Relaxed structures from a DFT study of the etch step (*Ge)SiCl3 + HCl(g) → *GeH + SiCl4(g) (HCl breaking the last Si-Ge back bond; once the site has reacted with 2 Cl2; Ge in place of two of the site's Si neighbours) on Si(100)-(2×1), with one Cl on each dimer atom

They can include metastable forms and reference structures, such as a clean host or a free molecule. Learned potentials proposed many of the starting structures, and made any amorphous part.

A slab (Cl10Ge2H16Si54), relaxed in r2SCAN+rVV10 with the first 32 atoms held:
82
Lattice="10.8715 0 0 0 10.8715 0 0 0 25" pbc="T T F"
H 0.805 0.805 6.004
H 6.24 0.804 6
H 1.913 1.913 6.004
H 7.35 1.914 6
H 3.523 3.523 6.004
H 8.958 3.522 6
H 4.63 4.63 6.004
H 10.068 4.632 6
H 0.804 6.24 6
H 6.241 6.241 6.004
H 1.914 7.35 6
H 7.348 7.348 6.004
H 3.522 8.958 6
H 8.959 8.959 6.004
H 4.632 10.068 6
H 10.066 10.066 6.004
Si 0 0 6.927
Si 5.436 0 6.927
Si 2.718 2.718 6.927
Si 8.154 2.718 6.927
Si 0 5.436 6.927
Si 5.436 5.436 6.927
Si 2.718 8.154 6.927
Si 8.154 8.154 6.927
Si 4.077 1.359 8.286
Si 9.513 1.359 8.286
Si 1.359 4.077 8.286
Si 6.795 4.077 8.286
Si 4.077 6.795 8.286
Si 9.513 6.795 8.286
Si 1.359 9.513 8.286
Si 6.795 9.513 8.286
Si 2.725 0.006 9.625
Si 8.131 0.025 9.637
Si 5.463 2.705 9.645
Si 2.695 5.446 9.642
Si 0.02 8.13 9.635
Si 5.433 8.144 9.626
Si 10.846 2.745 9.663
Si 8.173 5.413 9.669
Si 4.082 4.079 10.935
Si 9.51 9.513 10.908
Si 1.367 1.377 10.954
Si 6.78 6.779 10.973
Si 4.083 9.512 10.972
Si 6.815 1.381 11.073
Si 9.509 4.075 11.127
Si 1.34 6.77 11.06
Si 10.817 0.041 12.236
Si 8.201 8.126 12.249
Si 2.808 2.675 12.282
Si 5.352 5.465 12.312
Si 2.665 8.236 12.337
Si 5.486 10.788 12.361
Si 8.099 2.759 12.548
Si 0.047 5.403 12.526
Si 4.045 1.203 13.647
Si 1.223 9.545 13.633
Ge 4.088 6.97 13.731
Si 6.942 9.486 13.679
Si 9.587 1.346 13.774
Ge 1.58 3.992 13.844
Si 6.579 4.164 13.817
Si 9.442 6.799 13.761
Si 2.219 0.348 14.892
Si 10.352 8.636 14.914
Si 8.716 10.372 14.941
Si 0.579 2.134 15
Si 7.592 5.964 14.981
Si 5.995 7.793 14.951
Si 5.215 2.62 15.072
Si 2.948 5.505 15.208
Cl 6.714 1.968 16.289
Cl 3.633 2.69 16.474
Cl 4.59 5.468 16.541
Cl 1.46 5.937 16.528
Cl 2.701 10.436 16.735
Cl 5.629 8.542 16.832
Cl 8.143 5.516 16.917
Cl 10.742 8.438 16.922
Cl 0.074 2.518 16.96
Cl 8.452 10.56 16.978

A slab (Cl12Ge2H16Si54), relaxed in r2SCAN+rVV10 with the first 32 atoms held:
84
Lattice="10.8715 0 0 0 10.8715 0 0 0 25" pbc="T T F"
H 0.805 0.805 6.004
H 6.24 0.804 6
H 1.913 1.913 6.004
H 7.35 1.914 6
H 3.523 3.523 6.004
H 8.958 3.522 6
H 4.63 4.63 6.004
H 10.068 4.632 6
H 0.804 6.24 6
H 6.241 6.241 6.004
H 1.914 7.35 6
H 7.348 7.348 6.004
H 3.522 8.958 6
H 8.959 8.959 6.004
H 4.632 10.068 6
H 10.066 10.066 6.004
Si 0 0 6.927
Si 5.436 0 6.927
Si 2.718 2.718 6.927
Si 8.154 2.718 6.927
Si 0 5.436 6.927
Si 5.436 5.436 6.927
Si 2.718 8.154 6.927
Si 8.154 8.154 6.927
Si 4.077 1.359 8.286
Si 9.513 1.359 8.286
Si 1.359 4.077 8.286
Si 6.795 4.077 8.286
Si 4.077 6.795 8.286
Si 9.513 6.795 8.286
Si 1.359 9.513 8.286
Si 6.795 9.513 8.286
Si 8.146 0.022 9.638
Si 10.858 2.724 9.632
Si 8.102 5.448 9.628
Si 2.711 5.46 9.647
Si 0.055 8.126 9.64
Si 5.408 8.153 9.641
Si 5.459 2.711 9.65
Si 2.745 10.846 9.668
Si 9.564 9.529 10.897
Si 1.397 1.402 10.965
Si 9.417 4.043 10.952
Si 4.129 4.139 10.954
Si 6.74 6.8 10.999
Si 6.784 1.345 11.061
Si 1.406 6.802 11.091
Si 4.056 9.43 11.084
Si 10.738 5.443 12.236
Si 8.178 8.194 12.195
Si 2.82 2.776 12.28
Si 0.06 10.863 12.257
Si 5.39 5.459 12.429
Si 5.449 10.787 12.398
Si 8.137 2.713 12.453
Si 2.768 8.098 12.615
Si 4.037 1.296 13.641
Ge 1.142 3.957 13.552
Si 9.457 6.847 13.602
Si 9.569 1.273 13.67
Si 6.953 9.503 13.691
Si 6.766 4.14 13.774
Si 1.325 9.556 13.78
Ge 4.218 6.78 14.146
Si 2.211 0.529 14.946
Si 0.444 2.149 14.918
Si 7.789 5.921 14.949
Si 10.365 8.596 14.877
Si 8.763 10.366 14.919
Si 5.298 2.724 14.96
Cl 1.262 5.655 15.036
Si 6.24 7.767 15.038
Cl 3.592 3.538 15.842
Cl 6.305 1.83 16.485
Si 3.519 6.237 16.52
Cl 0.071 2.783 16.821
Cl 8.554 5.31 16.754
Cl 10.661 8.078 16.841
Cl 3.115 8.236 16.809
Cl 8.799 0.006 16.917
Cl 2.696 0.398 16.941
Cl 6.329 8.698 16.883
Cl 5.345 5.727 17.373
Cl 2.275 5.434 17.973

A slab (Cl12Ge2H16Si54), relaxed in r2SCAN+rVV10 with the first 32 atoms held:
84
Lattice="10.8715 0 0 0 10.8715 0 0 0 30" pbc="T T F"
H 0.805 0.805 6.004
H 6.24 0.804 6
H 1.913 1.913 6.004
H 7.35 1.914 6
H 3.523 3.523 6.004
H 8.958 3.522 6
H 4.63 4.63 6.004
H 10.068 4.632 6
H 0.804 6.24 6
H 6.241 6.241 6.004
H 1.914 7.35 6
H 7.348 7.348 6.004
H 3.522 8.958 6
H 8.959 8.959 6.004
H 4.632 10.068 6
H 10.066 10.066 6.004
Si 0 0 6.927
Si 5.436 0 6.927
Si 2.718 2.718 6.927
Si 8.154 2.718 6.927
Si 0 5.436 6.927
Si 5.436 5.436 6.927
Si 2.718 8.154 6.927
Si 8.154 8.154 6.927
Si 4.077 1.359 8.286
Si 9.513 1.359 8.286
Si 1.359 4.077 8.286
Si 6.795 4.077 8.286
Si 4.077 6.795 8.286
Si 9.513 6.795 8.286
Si 1.359 9.513 8.286
Si 6.795 9.513 8.286
Si 8.146 0.022 9.638
Si 10.858 2.724 9.632
Si 8.102 5.448 9.628
Si 2.711 5.46 9.647
Si 0.055 8.126 9.64
Si 5.408 8.153 9.641
Si 5.459 2.711 9.65
Si 2.745 10.846 9.668
Si 9.564 9.529 10.897
Si 1.397 1.402 10.965
Si 9.417 4.043 10.952
Si 4.129 4.139 10.955
Si 6.74 6.8 11
Si 6.784 1.345 11.061
Si 1.406 6.803 11.091
Si 4.056 9.43 11.084
Si 10.738 5.443 12.236
Si 8.178 8.195 12.195
Si 2.82 2.776 12.28
Si 0.059 10.863 12.256
Si 5.39 5.459 12.43
Si 5.449 10.787 12.398
Si 8.137 2.713 12.452
Si 2.768 8.099 12.616
Si 4.036 1.296 13.642
Ge 1.142 3.957 13.552
Si 9.458 6.847 13.602
Si 9.569 1.273 13.669
Si 6.953 9.503 13.691
Si 6.766 4.139 13.776
Si 1.324 9.556 13.78
Ge 4.218 6.78 14.147
Si 2.209 0.529 14.946
Si 0.443 2.15 14.917
Si 7.79 5.921 14.949
Si 10.365 8.597 14.877
Si 8.762 10.366 14.919
Si 5.298 2.723 14.961
Cl 1.263 5.656 15.035
Si 6.242 7.766 15.038
Cl 3.59 3.54 15.841
Cl 6.301 1.83 16.488
Si 3.521 6.24 16.521
Cl 0.069 2.785 16.82
Cl 8.556 5.312 16.754
Cl 10.664 8.08 16.841
Cl 3.12 8.239 16.811
Cl 8.799 0.008 16.917
Cl 2.693 0.399 16.942
Cl 6.336 8.693 16.884
Cl 5.346 5.724 17.374
Cl 2.274 5.436 17.971

A slab (Cl13Ge2H17Si54), relaxed in r2SCAN+rVV10 with the first 32 atoms held:
86
Lattice="10.8715 0 0 0 10.8715 0 0 0 30" pbc="T T F"
H 0.805 0.805 6.004
H 6.24 0.804 6
H 1.913 1.913 6.004
H 7.35 1.914 6
H 3.523 3.523 6.004
H 8.958 3.522 6
H 4.63 4.63 6.004
H 10.068 4.632 6
H 0.804 6.24 6
H 6.241 6.241 6.004
H 1.914 7.35 6
H 7.348 7.348 6.004
H 3.522 8.958 6
H 8.959 8.959 6.004
H 4.632 10.068 6
H 10.066 10.066 6.004
Si 0 0 6.927
Si 5.436 0 6.927
Si 2.718 2.718 6.927
Si 8.154 2.718 6.927
Si 0 5.436 6.927
Si 5.436 5.436 6.927
Si 2.718 8.154 6.927
Si 8.154 8.154 6.927
Si 4.077 1.359 8.286
Si 9.513 1.359 8.286
Si 1.359 4.077 8.286
Si 6.795 4.077 8.286
Si 4.077 6.795 8.286
Si 9.513 6.795 8.286
Si 1.359 9.513 8.286
Si 6.795 9.513 8.286
Si 8.146 0.021 9.637
Si 10.857 2.725 9.632
Si 8.102 5.448 9.629
Si 2.711 5.46 9.647
Si 0.055 8.126 9.64
Si 5.409 8.153 9.642
Si 5.46 2.711 9.65
Si 2.744 10.846 9.669
Si 9.564 9.529 10.896
Si 1.396 1.403 10.966
Si 9.416 4.043 10.953
Si 4.128 4.138 10.954
Si 6.741 6.8 11.001
Si 6.784 1.344 11.061
Si 1.406 6.802 11.091
Si 4.056 9.43 11.085
Si 10.739 5.444 12.236
Si 8.178 8.195 12.196
Si 2.82 2.777 12.28
Si 0.058 10.864 12.256
Si 5.391 5.455 12.43
Si 5.449 10.788 12.399
Si 8.137 2.711 12.452
Si 2.767 8.099 12.616
Si 4.035 1.298 13.643
Ge 1.141 3.957 13.552
Si 9.459 6.849 13.603
Si 9.568 1.272 13.671
Si 6.954 9.504 13.692
Si 6.767 4.135 13.777
Si 1.323 9.558 13.779
Ge 4.221 6.78 14.145
Si 2.208 0.531 14.946
Si 0.442 2.151 14.919
Si 7.793 5.916 14.946
Si 10.365 8.599 14.881
Si 8.761 10.368 14.925
Si 5.299 2.721 14.967
Cl 1.267 5.657 15.033
Si 6.247 7.76 15.032
Cl 3.587 3.544 15.841
Cl 6.288 1.825 16.499
Si 3.525 6.219 16.516
Cl 0.068 2.785 16.822
Cl 8.556 5.317 16.755
Cl 10.671 8.085 16.843
Cl 3.127 8.235 16.811
Cl 8.792 0.008 16.921
Cl 2.699 0.402 16.94
Cl 6.356 8.678 16.882
Cl 5.346 5.725 17.383
Cl 2.271 5.441 17.971
H 4.312 9.177 18.892
Cl 4.732 10.001 19.783

A slab (Cl13Ge2H17Si54), relaxed in r2SCAN+rVV10 with the first 32 atoms held:
86
Lattice="10.8715 0 0 0 10.8715 0 0 0 30" pbc="T T F"
H 0.805 0.805 6.004
H 6.24 0.804 6
H 1.913 1.913 6.004
H 7.35 1.914 6
H 3.523 3.523 6.004
H 8.958 3.522 6
H 4.63 4.63 6.004
H 10.068 4.632 6
H 0.804 6.24 6
H 6.241 6.241 6.004
H 1.914 7.35 6
H 7.348 7.348 6.004
H 3.522 8.958 6
H 8.959 8.959 6.004
H 4.632 10.068 6
H 10.066 10.066 6.004
Si 0 0 6.927
Si 5.436 0 6.927
Si 2.718 2.718 6.927
Si 8.154 2.718 6.927
Si 0 5.436 6.927
Si 5.436 5.436 6.927
Si 2.718 8.154 6.927
Si 8.154 8.154 6.927
Si 4.077 1.359 8.286
Si 9.513 1.359 8.286
Si 1.359 4.077 8.286
Si 6.795 4.077 8.286
Si 4.077 6.795 8.286
Si 9.513 6.795 8.286
Si 1.359 9.513 8.286
Si 6.795 9.513 8.286
Si 8.146 0.021 9.638
Si 10.858 2.725 9.632
Si 8.103 5.447 9.628
Si 2.71 5.46 9.647
Si 0.054 8.126 9.64
Si 5.408 8.154 9.641
Si 5.46 2.711 9.65
Si 2.744 10.847 9.668
Si 9.564 9.53 10.898
Si 1.395 1.402 10.966
Si 9.418 4.044 10.954
Si 4.127 4.138 10.953
Si 6.742 6.801 10.997
Si 6.785 1.345 11.062
Si 1.405 6.802 11.091
Si 4.056 9.431 11.083
Si 10.738 5.444 12.24
Si 8.177 8.194 12.196
Si 2.819 2.776 12.279
Si 0.058 10.864 12.259
Si 5.392 5.458 12.424
Si 5.448 10.788 12.398
Si 8.138 2.713 12.454
Si 2.765 8.101 12.612
Si 4.034 1.296 13.64
Ge 1.142 3.955 13.554
Si 9.455 6.848 13.605
Si 9.569 1.274 13.674
Si 6.954 9.505 13.691
Si 6.765 4.14 13.774
Si 1.322 9.555 13.781
Ge 4.223 6.784 14.135
Si 2.212 0.525 14.949
Si 0.446 2.147 14.922
Si 10.362 8.597 14.88
Si 8.76 10.368 14.923
Si 5.301 2.72 14.959
Cl 1.266 5.658 15.041
Si 7.786 5.92 14.951
Si 6.241 7.769 15.036
Cl 3.587 3.543 15.833
Cl 6.307 1.831 16.479
Si 3.515 6.233 16.498
Cl 0.073 2.78 16.826
Cl 8.543 5.307 16.758
Cl 10.653 8.077 16.844
Cl 3.098 8.225 16.803
Cl 8.79 0.003 16.921
Cl 2.709 0.401 16.937
Cl 6.315 8.693 16.884
Cl 5.326 5.723 17.381
Cl 2.261 5.434 17.974
H 3.586 3.671 18.988
Cl 4.176 2.676 19.552

A slab (Cl9Ge2H17Si53), relaxed in r2SCAN+rVV10 with the first 32 atoms held:
81
Lattice="10.8715 0 0 0 10.8715 0 0 0 30" pbc="T T F"
H 0.805 0.805 6.004
H 6.24 0.804 6
H 1.913 1.913 6.004
H 7.35 1.914 6
H 3.523 3.523 6.004
H 8.958 3.522 6
H 4.63 4.63 6.004
H 10.068 4.632 6
H 0.804 6.24 6
H 6.241 6.241 6.004
H 1.914 7.35 6
H 7.348 7.348 6.004
H 3.522 8.958 6
H 8.959 8.959 6.004
H 4.632 10.068 6
H 10.066 10.066 6.004
Si 0 0 6.927
Si 5.436 0 6.927
Si 2.718 2.718 6.927
Si 8.154 2.718 6.927
Si 0 5.436 6.927
Si 5.436 5.436 6.927
Si 2.718 8.154 6.927
Si 8.154 8.154 6.927
Si 4.077 1.359 8.286
Si 9.513 1.359 8.286
Si 1.359 4.077 8.286
Si 6.795 4.077 8.286
Si 4.077 6.795 8.286
Si 9.513 6.795 8.286
Si 1.359 9.513 8.286
Si 6.795 9.513 8.286
Si 8.137 0.016 9.647
Si 5.459 2.685 9.647
Si 10.866 2.729 9.643
Si 8.16 5.417 9.62
Si 2.699 5.451 9.638
Si 0.02 8.128 9.64
Si 5.42 8.172 9.635
Si 2.726 0.018 9.667
Si 4.092 4.086 10.923
Si 6.814 6.803 10.919
Si 9.525 9.515 10.931
Si 1.382 1.428 11.013
Si 9.466 4.033 11.013
Si 4.084 9.523 11.045
Si 6.79 1.34 11.088
Si 1.352 6.777 11.062
Si 5.475 5.416 12.22
Si 0.011 0.002 12.265
Si 8.156 8.162 12.263
Si 2.778 2.821 12.369
Si 10.77 5.418 12.366
Si 2.729 8.164 12.408
Si 8.167 2.679 12.482
Si 5.439 10.841 12.485
Si 4.022 1.395 13.746
Si 6.764 4.142 13.7
Ge 4.197 6.781 13.667
Si 9.447 6.821 13.7
Si 1.332 9.551 13.69
Si 9.516 1.185 13.771
Ge 1.131 3.95 13.784
Si 6.869 9.429 13.776
H 3.398 5.831 14.534
Si 10.458 8.561 14.892
Si 2.231 0.444 14.957
Si 0.413 2.028 15.015
Si 5.353 2.83 15.037
Si 7.675 5.918 14.953
Si 5.976 7.634 14.97
Si 8.718 10.209 14.989
Cl 1.316 5.349 15.487
Cl 6.591 1.707 16.221
Cl 4.207 3.932 16.332
Cl 0.16 8.122 16.819
Cl 8.184 5.374 16.87
Cl 5.416 8.072 16.899
Cl 2.799 10.842 16.876
Cl 10.817 2.483 16.957
Cl 8.501 10.356 17.038
